Relaxed structures: amorphous SiO2/HfO2 with an oxide layer of 50% Ba and 50% Na

Each slab has the added oxide between SiO2 below and HfO2 above. Learned potentials melted, quenched and relaxed it. DFT then relaxed only its middle, for up to 12 steps.

A slab (Ba4Hf24Na4O102Si24), relaxed in r2SCAN:
158
Lattice="10.5 0 0 0 10.5 0 0 0 29" pbc="T T F"
O 3.835 1.949 5.328
O 5.42 7.312 5.327
O 4.566 9.791 5.41
O 7.179 9.641 5.488
O 4.214 4.76 5.575
O 2.009 0.063 5.761
O 0.617 8.298 5.818
O 9.753 10.49 5.82
O 2.869 7.014 5.866
Si 5.799 8.831 5.893
Si 3.579 0.453 5.971
O 0.619 5.64 5.954
Si 4.319 6.324 6.07
O 7.817 1.751 6.177
Si 3.627 3.347 6.174
Si 8.202 0.136 6.3
Si 0.658 9.84 6.316
O 2.006 3.444 6.351
Si 1.352 7.005 6.414
O 9.778 3.491 6.462
Si 0.667 4.243 6.784
Si 8.435 2.931 7.162
O 3.978 0.544 7.549
O 5.976 8.555 7.486
O 4.425 3.103 7.569
O 7.401 4.099 7.685
O 4.625 6.351 7.673
O 0.725 9.852 7.925
O 8.092 10.269 7.895
O 1.272 7.04 8.048
Si 4.677 1.736 8.408
O 0.771 4.534 8.383
O 9.258 6.059 8.361
O 8.822 2.155 8.529
Si 5.634 7.336 8.499
O 6.238 1.427 8.732
Si 7.952 5.192 8.828
Si 7.788 0.97 8.943
Si 0.304 6.005 8.86
O 6.863 6.361 8.948
Si 1.101 9.674 9.449
O 2.603 9.081 9.556
O 3.939 1.958 9.839
O 5.087 8.121 9.825
O 0.997 0.699 9.938
O 8.307 4.452 10.219
O 0.08 8.761 10.294
O 8.149 0.402 10.395
O 0.445 6.203 10.448
Si 3.823 8.867 10.577
O 0.033 3.022 10.918
Si 0.724 1.577 11.236
Na 7.426 8.762 11.153
O 4.196 10.313 11.219
Si 10.367 7.516 11.342
Si 3.812 1.463 11.402
Si 9.092 3.715 11.47
O 2.215 1.823 11.848
O 3.455 7.835 11.755
O 8.912 7.404 11.884
Si 8.495 0.872 11.967
O 8.15 2.472 11.957
O 10.158 0.815 12.215
O 4.722 2.054 12.528
O 0.967 7.528 12.546
Ba 1.606 4.694 12.613
O 9.546 4.633 12.67
O 7.714 10.382 12.878
Si 2.471 7.985 13.069
Na 5.521 10.492 13.111
O 2.453 9.416 13.696
O 2.937 6.684 13.969
Ba 8.753 6.395 14.538
O 0.776 5.631 14.938
O 5.662 10.356 15.218
Ba 5.824 2.663 15.349
Si 2.159 6.312 15.438
Ba 0.473 10.183 15.353
Na 3.683 9.63 15.599
O 7.876 4.461 15.922
O 7.693 8.564 16.018
O 7.923 0.847 16.075
O 2.439 0.946 16.132
Na 0.018 3.822 16.146
O 2.091 7.829 16.077
Si 6.951 10.025 16.068
O 3.056 5.215 16.216
O 3.944 2.907 17.746
O 9.122 6.443 17.666
O 6.493 10.034 17.72
O 9.244 2.815 17.763
O 6.65 2.833 17.858
O 1.412 3.01 17.892
Hf 7.927 4.609 17.878
O 6.619 6.31 17.865
O 1.182 9.854 17.878
Hf 2.631 1.233 18.031
O 1.286 6.232 17.959
O 9.008 9.851 17.997
Hf 7.931 8.02 18.1
Hf 2.354 8.103 18.089
Hf 8.046 1.219 18.17
Hf 2.724 4.661 18.194
O 3.79 9.555 18.186
O 3.79 6.768 18.51
Hf 0.054 2.895 19.417
Hf 5.279 2.871 19.361
Hf 10.434 6.311 19.417
Hf 5.322 10.023 19.395
O 4.161 1.161 19.547
O 9.361 4.612 19.488
Hf 5.427 6.22 19.453
Hf 10.434 9.88 19.453
O 4.171 4.567 19.625
O 9.393 1.174 19.706
O 9.293 8.041 19.665
O 6.421 8.156 19.746
O 1.401 1.135 19.815
O 6.688 1.089 19.831
O 6.68 4.565 19.832
O 1.41 4.604 19.916
O 1.375 8.122 19.88
O 0.241 2.855 21.537
O 5.487 2.871 21.535
O 0.245 6.358 21.538
O 5.49 6.361 21.536
O 0.238 9.864 21.531
O 5.489 9.859 21.528
O 2.766 2.865 21.735
O 8.015 2.865 21.73
O 2.768 6.362 21.731
O 8.02 6.359 21.725
O 2.766 9.864 21.724
O 8.012 9.86 21.735
Hf 1.65 1.113 22.017
Hf 6.903 1.113 22.017
Hf 1.653 4.613 22.023
Hf 6.899 4.613 22.02
Hf 1.653 8.114 22.015
Hf 6.902 8.108 22.017
Hf 4.237 2.864 23.121
Hf 9.487 2.86 23.119
Hf 4.238 6.364 23.121
Hf 9.486 6.359 23.118
Hf 4.236 9.863 23.112
Hf 9.489 9.86 23.116
O 0.28 1.108 23.491
O 3.089 1.111 23.543
O 5.529 1.114 23.484
O 8.34 1.114 23.544
O 0.279 4.609 23.493
O 5.53 4.616 23.495
O 8.338 4.613 23.547
O 0.28 8.115 23.485
O 3.089 8.117 23.542
O 5.53 8.113 23.488
O 8.34 8.106 23.544
O 3.089 4.616 23.552

A slab (Ba4Hf24Na4O102Si24), relaxed in r2SCAN:
158
Lattice="10.5 0 0 0 10.5 0 0 0 29" pbc="T T F"
O 3.696 0.195 5.297
O 1.957 2.213 5.335
O 0.95 10.071 5.384
O 6.264 9.827 5.497
O 7.103 7.134 5.67
O 8.821 9.131 5.68
Si 2.177 0.62 5.757
O 6.562 4.452 5.765
O 9.173 5.46 5.761
O 1.336 4.87 5.851
O 0.394 7.495 6.012
O 3.919 3.954 6.11
Si 7.304 8.705 6.125
Si 5.102 0.3 6.154
Si 2.313 3.588 6.201
Si 7.601 5.665 6.207
Si 10.387 9.056 6.168
O 5.554 1.892 6.273
Si 0.138 5.901 6.362
Si 5.445 3.518 6.567
O 2.238 0.575 7.366
O 4.855 10.169 7.638
O 2.057 3.175 7.749
O 6.982 8.707 7.739
O 10.259 9.547 7.711
O 7.612 5.646 7.83
O 0.058 5.784 7.976
O 5.776 3.847 8.157
Si 1.889 1.726 8.433
O 3.008 5.646 8.544
O 4.657 7.613 8.543
Si 5.565 8.991 8.503
O 0.335 1.472 8.829
Si 6.919 4.729 8.961
Si 1.395 5.643 9.014
Si 10.296 10.442 9.039
Si 4.303 6.289 9.357
O 8.798 0.348 9.634
O 2.694 1.843 9.813
O 5.766 5.629 9.769
O 1.318 6.986 9.939
O 7.938 4.046 9.951
O 5.995 9.138 10.041
O 1.34 4.407 10.068
O 0.535 9.568 10.171
O 4.024 0 10.779
O 3.774 6.638 10.872
Si 8.098 0.786 11.045
O 6.48 0.94 11.021
Si 3.023 1.151 11.238
Si 2.242 7 11.276
Si 5.516 10.119 11.272
Si 8.524 3.852 11.463
O 8.614 2.242 11.647
Si 1.008 4.484 11.668
O 9.92 4.589 11.652
Si 1.03 9.545 11.706
Na 5.912 7.227 11.803
O 1.701 0.484 11.943
O 2.238 8.459 11.924
O 8.376 10.084 12.054
O 1.667 5.866 12.279
O 3.666 2.058 12.403
O 7.648 4.72 12.517
O 8.389 7.419 12.52
O 1.443 3.276 12.587
O 5.484 9.371 12.645
O 0.005 9.092 12.844
Si 8.877 8.924 13.082
Si 7.934 6.132 13.476
Si 2.67 2.751 13.593
O 6.448 6.335 14.006
O 3.515 3.964 14.177
Ba 6.019 3.663 14.53
Na 6.191 8.517 14.483
O 8.377 9.153 14.546
O 2.094 1.675 14.606
O 9.058 5.857 14.59
Ba 2.849 9.756 14.79
Na 10.45 1.715 15.612
Ba 2.487 5.826 15.612
O 1.428 8.182 15.914
O 8.296 3.488 16.029
O 4.989 9.045 16.194
O 0.671 4.062 16.338
Hf 9.521 5.034 16.398
Na 5.07 0.693 16.78
O 5.59 2.834 16.814
Ba 8.071 8.662 17.045
O 10.101 6.769 17.55
O 7.123 0.858 17.709
O 10.176 9.81 17.656
O 6.079 7.016 17.807
O 2.83 9.706 17.768
O 9.976 1.982 17.901
Hf 7.837 2.772 17.884
O 2.933 4.44 17.863
O 2.916 7.076 17.866
Hf 1.155 8.487 17.86
O 2.869 1.925 17.98
Hf 4.505 8.345 17.971
Hf 1.203 3.152 18.241
O 9.152 4.475 18.34
Hf 4.551 3.289 18.432
O 6.583 4.112 18.734
O 4.926 9.931 19.175
Hf 2.904 0.486 19.419
Hf 9.984 0.459 19.362
Hf 2.816 5.84 19.469
Hf 6.235 5.952 19.479
Hf 9.921 5.979 19.464
Hf 6.714 0.343 19.609
O 1.063 4.659 19.56
O 8.294 9.741 19.648
O 1.199 9.898 19.676
O 4.501 4.771 19.825
O 1.085 7.218 19.812
O 1.172 1.917 19.911
O 4.676 1.888 19.892
O 8.097 1.94 19.892
O 8.104 6.801 19.875
O 4.564 7.266 19.931
O 2.874 0.777 21.582
O 6.379 0.777 21.582
O 9.877 0.776 21.583
O 2.881 6.028 21.582
O 6.383 6.027 21.578
O 9.879 6.026 21.581
O 2.882 3.304 21.782
O 6.384 3.306 21.779
O 9.882 3.305 21.78
O 2.881 8.556 21.776
O 6.38 8.555 21.773
O 9.882 8.554 21.776
Hf 1.131 2.193 22.067
Hf 4.634 2.195 22.066
Hf 8.132 2.192 22.068
Hf 1.131 7.444 22.063
Hf 4.63 7.443 22.061
Hf 8.131 7.443 22.061
Hf 2.883 4.779 23.168
Hf 6.384 4.782 23.166
Hf 9.882 4.779 23.168
Hf 2.88 10.03 23.166
Hf 6.38 10.027 23.165
Hf 9.879 10.029 23.166
O 1.128 0.824 23.54
O 4.628 0.825 23.538
O 8.129 0.826 23.543
O 1.132 6.074 23.537
O 4.634 6.075 23.535
O 8.131 6.078 23.539
O 1.131 3.632 23.596
O 4.635 3.635 23.593
O 8.132 3.636 23.593
O 1.13 8.884 23.588
O 4.631 8.883 23.589
O 8.128 8.884 23.585

A slab (Ba4Hf24Na4O102Si24), relaxed in r2SCAN:
158
Lattice="10.5 0 0 0 10.5 0 0 0 29" pbc="T T F"
O 6.327 1.685 5.332
O 8.274 3.358 5.25
O 5.627 4.313 5.566
O 10.084 5.055 5.66
O 4.597 10.316 5.692
O 1.891 0.118 5.791
Si 6.782 3.162 5.822
O 0.167 2.249 5.965
Si 9.652 3.538 6.106
O 1.067 7.062 6.112
O 9.02 7.674 6.132
O 9.786 10.264 6.091
O 7.184 9.766 6.194
Si 5.993 0.391 6.26
O 3.271 8.268 6.332
O 3.303 5.57 6.407
Si 3.222 9.884 6.412
Si 0.534 0.724 6.494
Si 10.114 6.482 6.47
Si 8.67 9.215 6.622
Si 4.653 4.762 6.832
Si 2.508 6.942 6.824
O 6.888 3.154 7.45
O 4.352 3.371 7.668
O 9.363 3.619 7.69
O 5.704 0.952 7.784
O 5.41 5.811 7.797
O 3.261 10.345 7.964
O 0.81 0.624 8.124
O 9.987 6.098 8.062
O 8.748 9.251 8.244
Si 5.638 2.513 8.257
O 2.224 7.022 8.416
Si 9.175 4.836 8.728
O 6.569 7.898 8.742
Si 2.168 0.381 9.014
O 7.698 5.417 8.992
Si 6.348 6.304 8.997
O 2.604 1.846 9.528
Na 5.175 9.426 9.621
O 5.807 2.749 9.793
Si 2.064 6.251 9.847
Si 8.319 8.84 9.777
O 2.012 4.599 9.9
O 1.891 9.787 10.183
O 9.638 4.828 10.31
O 0.81 7.212 10.327
O 5.739 5.814 10.437
O 9.812 9.507 10.396
Na 9.867 1.446 10.511
O 8.56 7.393 10.52
Si 2.241 3.072 10.634
O 7.285 9.865 10.577
O 3.297 6.7 10.768
Si 0.696 8.784 10.763
Si 5.233 2.589 11.291
Si 9.06 6.066 11.292
O 3.699 3.074 11.422
O 1.056 2.565 11.534
O 5.594 1.064 11.666
Si 7.137 0.394 11.92
Si 6.119 5.287 11.923
O 8.258 1.512 12.004
O 7.729 5.527 12.078
O 6.067 3.652 12.193
Si 3.648 6.868 12.344
O 0.874 8.716 12.379
O 10.155 6.271 12.48
O 4.218 8.354 12.508
O 4.831 5.815 12.788
Na 2.076 0.416 13.069
O 2.251 6.59 13.161
Si 0.743 7.284 13.238
O 6.964 10.069 13.283
Ba 8.843 3.437 13.781
Hf 5.27 9.135 14.003
O 4.038 0.217 14.201
O 6.568 7.612 14.373
O 7.062 4.948 14.646
O 0.243 7.584 14.689
Ba 5.367 3.059 15.088
O 1.363 0.028 15.232
Si 6.76 6.358 15.385
Ba 9.342 9.954 15.391
O 4.344 8.638 15.734
O 7.79 2.009 15.783
Hf 3.119 10.319 16.041
O 5.395 6.187 16.29
O 7.998 6.737 16.399
O 4.524 1.232 16.555
Ba 0.944 7.058 16.998
Hf 4.601 7.518 17.6
Hf 7.92 2.192 17.733
O 2.407 3.278 17.741
O 2.812 8.687 17.67
O 9.526 8.803 17.726
O 9.68 0.95 17.795
O 5.934 3.193 17.807
O 9.558 3.483 17.766
O 2.346 0.747 17.874
O 6.277 8.461 17.954
Hf 4.02 2.145 18.238
Hf 8.172 7.366 18.264
Hf 0.772 2.182 18.351
O 9.899 6.283 18.691
O 7.393 0.58 18.839
O 4.519 5.885 18.779
O 7.489 5.774 19.295
O 4.39 0.544 19.416
Hf 5.877 4.536 19.392
Na 2.581 4.849 19.445
Hf 2.51 9.825 19.419
Hf 9.67 10 19.363
Hf 9.334 4.583 19.477
Hf 6.018 9.811 19.504
O 0.795 0.735 19.779
O 7.745 3.274 19.808
O 4.274 8.56 19.833
O 0.797 8.706 19.82
O 4.342 3.306 19.929
O 0.584 3.49 19.879
O 7.904 8.694 19.92
O 2.519 9.791 21.548
O 6.02 9.795 21.549
O 9.51 9.795 21.549
O 2.519 4.542 21.552
O 6.02 4.546 21.554
O 9.511 4.547 21.555
O 2.522 2.016 21.743
O 6.024 2.018 21.749
O 9.521 2.019 21.747
O 2.521 7.265 21.745
O 6.021 7.267 21.749
O 9.52 7.268 21.747
Hf 0.772 3.131 22.035
Hf 4.272 3.131 22.035
Hf 7.771 3.136 22.038
Hf 0.772 8.379 22.031
Hf 4.273 8.38 22.032
Hf 7.771 8.385 22.035
Hf 2.522 0.544 23.131
Hf 6.022 0.545 23.134
Hf 9.52 0.546 23.133
Hf 2.522 5.794 23.135
Hf 6.022 5.795 23.139
Hf 9.52 5.796 23.138
O 0.77 4.5 23.506
O 4.271 4.5 23.508
O 7.769 4.502 23.516
O 0.769 9.75 23.5
O 4.271 9.749 23.503
O 7.77 9.751 23.511
O 0.773 1.691 23.56
O 4.271 1.69 23.561
O 7.773 1.693 23.561
O 0.772 6.942 23.561
O 4.271 6.942 23.562
O 7.773 6.944 23.563

A slab (Ba4Hf24Na4O102Si24), relaxed in r2SCAN:
158
Lattice="10.5 0 0 0 10.5 0 0 0 29" pbc="T T F"
O 10.432 10.447 5.073
O 2.629 0.649 5.173
O 0.204 5.222 5.171
O 7.85 9.579 5.196
O 2.8 4.302 5.29
O 0.784 2.546 5.351
O 5.471 4.987 5.402
O 8.093 5.905 5.362
O 9.876 7.841 5.524
O 6.049 7.687 5.555
O 5.212 10.276 5.569
Si 1.084 0.961 5.654
Si 1.238 4.073 5.752
Si 9.383 9.387 5.766
O 4.524 2.376 5.886
Si 6.55 6.152 5.869
Si 9.622 6.257 5.871
Si 4.026 0.804 6.042
Si 4.257 4.004 5.985
Si 6.425 9.243 5.954
O 1.032 0.646 7.242
O 1.184 4.244 7.364
O 9.28 9.691 7.371
O 4.113 4.438 7.543
O 6.723 6.075 7.463
O 9.85 6.064 7.49
O 3.598 0.367 7.575
O 6.734 9.429 7.556
Si 8.024 10.09 8.319
Si 2.177 0.593 8.364
O 7.815 1.216 8.41
Si 0.467 5.274 8.384
O 5.628 2.714 8.689
Si 4.693 4.003 8.985
O 1.511 6.302 9.011
Si 6.609 6.283 9.091
O 2.129 1.913 9.258
Si 7.015 2.21 9.421
O 10.294 4.33 9.43
O 1.795 9.867 9.35
O 7.943 3.504 9.569
O 5.618 5.137 9.644
O 8.066 5.995 9.833
O 5.946 7.623 9.772
O 8.082 9.47 9.791
O 3.559 3.806 10.134
Si 8.899 4.61 10.146
O 3.462 7.129 10.447
Si 1.914 6.732 10.512
Si 2.633 2.571 10.627
Si 1.094 9.58 10.784
O 6.82 1.745 10.941
Si 4.776 7.96 10.886
O 1.034 7.993 10.975
O 4.421 9.55 11.039
O 10.139 10.209 11.068
Si 8.666 9.438 11.326
O 3.62 1.599 11.495
O 1.363 3.018 11.524
O 1.508 5.592 11.561
O 9.504 4.594 11.661
O 8.842 8.029 11.976
O 2.002 10.2 11.973
Si 3.607 0.041 12.077
Si 0.611 4.355 12.15
O 5.211 7.422 12.345
O 7.801 10.382 12.344
Si 7.476 1.502 12.467
Ba 7.588 6.114 12.736
O 8.79 2.216 13.005
Na 0.008 0.745 13.149
Na 4.323 3.269 13.121
O 6.234 1.916 13.443
O 4.02 10.461 13.591
O 0.655 4.396 13.71
O 4.113 5.386 13.7
Si 4.653 6.86 13.839
O 3.582 7.884 14.518
Ba 0.831 6.958 14.605
O 6.02 7.016 14.716
O 8.853 6.301 14.896
O 10.415 9.89 15.004
Hf 6.142 2.189 15.434
O 6.877 4.082 15.357
Na 8.003 9.462 15.378
Hf 4.313 9.593 15.434
O 5.957 0.049 15.546
Ba 9.65 3.508 15.538
O 4.222 2.628 15.787
Na 3.62 4.884 15.823
Hf 7.287 6.019 16.076
O 2.894 0.18 16.296
O 1.232 5.079 16.585
Hf 0.871 10.192 16.594
O 7.459 1.707 16.909
O 1.036 1.733 17.083
O 1.45 8.277 17.052
O 7.429 7.878 17.157
Hf 3.189 1.965 17.377
O 8.545 5.183 17.431
O 5.696 5.921 17.466
O 4.452 8.679 17.475
O 3.397 4.062 17.989
O 9.969 10.376 18.059
O 4.734 1.316 18.31
Hf 1.403 4.6 18.393
O 10.134 3.589 18.475
Hf 5.996 7.867 18.537
Ba 9.583 7.846 18.619
Hf 2.766 8.136 18.572
Hf 6.698 1.332 18.673
O 6.434 3.484 18.787
Hf 10.454 1.603 18.946
Hf 4.922 4.9 18.941
Hf 8.265 4.213 19.09
O 1.607 6.454 19.191
O 4.232 6.758 19.24
O 6.962 9.836 19.224
O 1.868 2.605 19.286
O 2.012 9.789 19.321
O 8.488 2.07 19.541
O 7.526 6.257 19.538
O 5.766 8.133 20.749
O 0.427 1.04 20.917
O 0.53 4.635 20.907
O 5.662 4.851 20.903
O 0.491 8.053 21.012
O 3.006 8.123 21.023
O 5.818 1.157 21.08
O 3.083 4.661 21.082
O 3.023 1.005 21.168
Hf 2.183 2.869 21.309
Hf 1.976 6.323 21.328
Hf 7.01 9.818 21.316
O 8.278 4.361 21.372
Hf 1.894 9.819 21.392
Hf 7.219 6.188 21.499
O 8.254 8.213 21.543
O 8.329 0.729 21.968
Hf 4.493 8.096 22.437
Hf 7.13 2.666 22.458
Hf 9.857 4.547 22.556
Hf 4.612 4.797 22.591
Hf 9.915 7.888 22.593
Hf 4.545 0.909 22.689
Hf 10.09 1.21 22.689
O 0.853 2.873 22.835
O 3.769 2.873 22.76
O 0.663 6.299 22.898
O 3.349 6.414 22.926
O 5.841 6.625 22.873
O 5.788 9.633 22.885
O 8.723 6.239 23.016
O 0.261 9.784 23.041
O 3.238 9.756 22.998
O 8.94 2.819 23.398
O 6.301 4.152 23.377
O 6.07 1.6 23.697

A slab (Ba4Hf24Na4O102Si24), relaxed in r2SCAN:
158
Lattice="10.5 0 0 0 10.5 0 0 0 29" pbc="T T F"
O 8.019 7.15 5.225
O 6.321 9.27 5.33
O 5.318 6.712 5.477
O 4.869 4.063 5.618
O 8.17 0.663 5.68
Si 6.573 7.713 5.803
O 5.598 1.404 5.852
O 0.346 6.641 5.872
O 3.066 2.214 6.03
Si 6.651 0.181 6.117
O 2.818 5.676 6.123
Si 4.449 5.534 6.217
O 0.367 1.914 6.268
Si 4.62 2.615 6.35
Si 9.285 6.987 6.263
O 8.524 3.012 6.449
Si 9.27 1.555 6.545
O 1.88 10.378 6.595
Si 1.857 1.486 6.827
Si 1.638 6.504 6.874
O 9.398 8.479 6.916
O 8.886 5.684 7.146
O 2.342 7.92 7.194
O 6.735 7.722 7.423
Si 8.494 4.187 7.562
O 6.513 10.289 7.715
O 4.791 5.529 7.813
Si 1.972 9.331 7.829
O 9.37 0.597 7.869
O 4.869 2.918 7.951
Si 9.541 9.507 8.172
O 7.057 4.287 8.262
O 1.124 5.967 8.34
O 2.27 1.735 8.415
Si 6.81 8.898 8.533
O 9.59 3.572 8.59
Si 5.484 4.293 8.607
O 0.569 9.319 8.665
O 3.149 9.835 8.821
O 8.338 9.034 9.184
O 5.605 8.685 9.581
O 2.702 4.816 9.758
Si 1.467 5.859 9.898
Si 2.147 1.864 10.026
Si 4.4 9.795 9.968
O 5.03 0.711 10.072
Si 10.094 3.687 10.138
O 0.841 2.742 10.203
O 5.24 4.282 10.199
O 0.094 5.172 10.527
Si 3.716 4.194 10.816
O 1.767 7.087 10.815
Na 0.733 8.904 10.765
O 1.721 0.547 10.93
O 3.312 2.622 10.887
O 9.142 3.146 11.357
O 3.859 9.246 11.451
Ba 6.527 1.937 11.647
O 3.598 5.085 12.139
Si 1.258 0.54 12.515
O 0.155 9.848 12.648
O 0.595 1.936 12.944
Si 9.759 2.954 12.925
Si 4.038 9.87 12.954
O 5.249 0.369 13.152
O 5.55 3.717 13.236
Ba 1.206 6.37 13.226
O 2.579 0.121 13.386
Na 6.918 7.975 13.377
O 10.321 4.295 13.536
O 9.468 7.629 13.528
Si 4.433 4.796 13.567
O 8.076 9.985 13.64
O 8.563 2.196 13.69
Si 9.522 9.203 13.782
O 5.015 6.276 14.018
O 4.192 8.681 14.089
O 3.304 4.326 14.603
Ba 4.654 2.041 15.087
Si 4.492 7.404 15.097
Hf 8.44 0.873 15.228
O 9.983 9.811 15.238
Ba 1.142 3.665 15.744
O 3.092 7.099 15.852
Na 1.659 10.175 15.886
O 6.889 1.615 16.225
O 9.902 1.814 16.155
O 5.716 7.587 16.155
O 2.59 1.664 16.404
O 1.359 5.382 17.741
O 8.263 0.184 17.841
O 4.662 5.43 17.814
O 4.732 2.741 17.93
O 7.877 5.807 17.887
Hf 2.909 6.656 17.856
Na 10.016 6.806 17.909
O 1.121 0.241 18.035
O 4.753 0.29 17.969
Hf 6.15 6.815 18.002
Hf 9.931 1.485 18.088
Hf 6.509 1.7 18.233
Hf 2.966 1.552 18.285
O 1.688 8.108 18.293
O 0.875 2.806 18.431
O 8.454 2.834 18.453
O 4.337 7.853 18.712
O 6.7 8.457 19.07
Hf 4.67 4.195 19.45
Hf 8.026 4.539 19.443
O 9.783 8.396 19.425
Hf 1.294 4.404 19.509
Hf 1.017 9.458 19.503
Hf 4.861 9.564 19.478
Hf 8.262 9.589 19.523
O 2.97 3.082 19.715
O 6.411 3.195 19.691
O 2.962 0.051 19.913
O 9.928 5.242 19.93
O 2.922 5.67 19.904
O 6.299 5.716 19.949
O 6.489 0.408 19.952
O 9.898 0.459 19.993
O 1.174 4.437 21.622
O 4.669 4.439 21.625
O 8.178 4.441 21.624
O 1.169 9.688 21.617
O 4.679 9.69 21.618
O 8.173 9.691 21.617
O 1.177 1.717 21.805
O 4.672 1.717 21.81
O 8.175 1.717 21.811
O 1.175 6.963 21.815
O 4.674 6.965 21.813
O 8.172 6.966 21.813
Hf 2.924 0.599 22.096
Hf 6.423 0.6 22.099
Hf 9.925 0.598 22.098
Hf 2.923 5.846 22.107
Hf 6.423 5.849 22.104
Hf 9.923 5.847 22.107
Hf 1.176 3.181 23.203
Hf 4.673 3.182 23.206
Hf 8.177 3.182 23.204
Hf 1.174 8.432 23.202
Hf 4.675 8.434 23.201
Hf 8.174 8.437 23.202
O 2.923 2.029 23.631
O 6.423 2.035 23.627
O 9.927 2.032 23.624
O 2.919 4.473 23.581
O 6.424 4.476 23.575
O 9.928 4.475 23.582
O 2.926 7.283 23.633
O 6.422 7.286 23.631
O 9.922 7.285 23.63
O 2.921 9.723 23.564
O 6.426 9.729 23.573
O 9.923 9.727 23.572

A slab (Ba4Hf24Na4O102Si24), relaxed in r2SCAN:
158
Lattice="10.5 0 0 0 10.5 0 0 0 29" pbc="T T F"
O 5.676 0.878 5.334
O 5.989 3.707 5.467
O 4.788 8.552 5.55
O 7.83 5.786 5.742
O 5.156 6.067 6.097
Si 5.959 2.256 6.217
Si 6.423 5.077 6.243
O -0.001 6.681 6.189
O 2.629 6.923 6.229
Si 5.198 10.013 6.153
Si 4.192 7.309 6.456
O 2.158 2.069 6.611
O 1.403 4.589 6.606
Si 8.938 6.659 6.597
O 8.448 8.192 6.59
O 8.978 0.225 6.825
O 7.445 2.252 6.84
O 3.774 10.405 6.823
Si 1.363 6.176 6.929
O 10.113 2.678 7.132
O 6.44 9.789 7.175
O 4.737 2.256 7.317
Si 1.163 3.161 7.293
Si 3.377 1.341 7.407
Si 8.837 1.728 7.437
Si 8.029 9.513 7.383
O 6.666 4.734 7.837
O 8.926 6.031 8.107
O 4.245 7.67 8.054
O 1.363 6.406 8.557
O 6.693 7.176 8.678
O 1.645 3.34 8.848
Si 7.486 5.762 8.791
O 2.813 1.052 8.904
O 8.643 1.626 9.045
O 8.263 9.516 8.993
Si 5.213 7.354 9.294
O 0.599 8.911 9.53
Si 1.248 7.497 9.749
Si 2.635 2.513 9.772
Si 8.03 0.38 9.873
O 4.09 3.207 9.954
O 5.062 5.871 9.992
O 6.453 0.46 10.277
O 7.761 5.106 10.261
O 5.236 8.582 10.318
O 2.625 7.576 10.649
Si 4.296 4.645 10.733
O 2.81 5.137 10.889
Na 9.061 7.812 10.887
O 0.486 6.699 11.011
O 1.748 2.401 11.141
O 9.817 3.72 11.192
Si 5.607 9.886 11.214
O 8.851 0.212 11.261
Ba 1.956 10.015 11.383
Si 8.499 4.608 11.68
Si 1.939 6.237 11.759
Si 0.718 3.48 11.955
O 4.389 10.462 12.03
O 4.997 4.293 12.156
O 6.809 9.278 12.23
O 1.193 4.895 12.512
O 7.733 3.436 12.579
O 8.596 5.903 12.604
Si 8.152 10.142 12.634
O 2.488 6.949 13.138
O 9.209 9.192 13.325
O 0.65 2.682 13.385
O 7.64 0.91 13.532
Si 4.659 3.835 13.695
Si 7.453 2.528 13.894
O 3.291 2.941 13.86
Ba 6.551 7.003 13.955
Na 10.108 7.158 14.065
O 5.833 2.767 14.182
Si 1.779 3.27 14.506
O 4.587 5.185 14.554
O 1.745 4.779 15.036
Hf 2.909 6.487 15.048
Ba 10.124 0.437 15.072
O 8.363 2.705 15.201
Ba 4.593 0.489 15.418
O 4.456 7.903 15.397
O 1.458 2.144 15.602
Na 8.898 4.899 15.738
O 8.313 7.128 15.746
O 1.345 7.585 15.659
O 6.623 1.324 17.188
O 6.462 9.233 17.173
O 9.995 1.231 17.346
O 6.954 4.059 17.268
O 3.092 1.311 17.368
O 10.056 3.802 17.376
O 2.813 3.888 17.399
Hf 4.743 8.05 17.439
O 10.004 8.923 17.412
O 3 9.242 17.374
O 3.27 6.609 17.484
Hf 8.066 7.886 17.523
Hf 8.232 2.477 17.571
Hf 1.384 7.976 17.623
Hf 1.387 2.449 17.651
Na 4.853 2.79 17.699
O 6.2 6.779 17.953
O 8.584 6.272 18.619
O 1.054 6.288 18.665
Hf 2.908 5.092 18.849
Hf 6.513 0.067 18.89
Hf 6.709 5.097 18.886
Hf 3.116 0.082 18.973
Hf 10.056 4.965 18.98
Hf 9.993 10.407 18.951
O 1.265 1.077 19.168
O 8.269 1.129 19.16
O 4.855 1.071 19.287
O 4.812 4.399 19.303
O 4.763 8.992 19.32
O 8.227 9.085 19.346
O 1.296 3.798 19.432
O 8.312 3.771 19.42
O 1.27 9.064 19.398
O 3.041 4.993 21.062
O 6.538 4.996 21.062
O 10.032 4.997 21.063
O 3.039 10.243 21.063
O 6.539 10.247 21.064
O 10.032 10.248 21.064
O 3.044 2.467 21.254
O 6.544 2.47 21.26
O 10.044 2.471 21.26
O 3.045 7.718 21.255
O 6.545 7.72 21.26
O 10.043 7.722 21.26
Hf 1.294 3.584 21.546
Hf 4.794 3.585 21.547
Hf 8.293 3.587 21.549
Hf 1.294 8.834 21.547
Hf 4.795 8.834 21.548
Hf 8.293 8.837 21.551
Hf 3.044 0.998 22.646
Hf 6.544 0.999 22.649
Hf 10.043 1.001 22.649
Hf 3.044 6.247 22.645
Hf 6.544 6.247 22.648
Hf 10.043 6.25 22.648
O 1.291 4.955 23.014
O 4.794 4.954 23.018
O 8.289 4.957 23.021
O 1.291 10.205 23.016
O 4.794 10.204 23.019
O 8.289 10.208 23.024
O 1.296 2.146 23.073
O 4.792 2.146 23.073
O 8.295 2.149 23.075
O 1.296 7.395 23.072
O 4.793 7.396 23.074
O 8.295 7.399 23.076
